Relaxed crystal structures

TiH (F-43m), relaxed in r2SCAN+rVV10:
{"group": "F-43m", "cell": {"a": 4.312}, "sites": [["Ti", "4a", 0, 0, 0], ["H", "4c", 0.25, 0.25, 0.25]]}

PdH (F-43m), relaxed in r2SCAN+rVV10:
{"group": "F-43m", "cell": {"a": 4.189}, "sites": [["Pd", "4a", 0, 0, 0], ["H", "4c", 0.25, 0.25, 0.25]]}

LiAt (F-43m), relaxed in r2SCAN+rVV10:
{"group": "F-43m", "cell": {"a": 6.563}, "sites": [["Li", "4a", 0, 0, 0], ["At", "4c", 0.25, 0.25, 0.25]]}

AgAt (F-43m), relaxed in r2SCAN+rVV10:
{"group": "F-43m", "cell": {"a": 6.697}, "sites": [["Ag", "4a", 0, 0, 0], ["At", "4c", 0.25, 0.25, 0.25]]}

LiAt (P63/mmc), relaxed in r2SCAN+rVV10:
{"group": "P6_3/mmc", "cell": {"a": 4.346, "c": 7.139}, "sites": [["Li", "2a", 0, 0, 0], ["At", "2c", "1/3", "2/3", 0.25]]}

LiAt (P63mc), relaxed in r2SCAN+rVV10:
{"group": "P6_3mc", "cell": {"a": 4.65, "c": 7.561}, "sites": [["Li", "2b", "1/3", "2/3", 0], ["At", "2b", "1/3", "2/3", 0.3765]]}
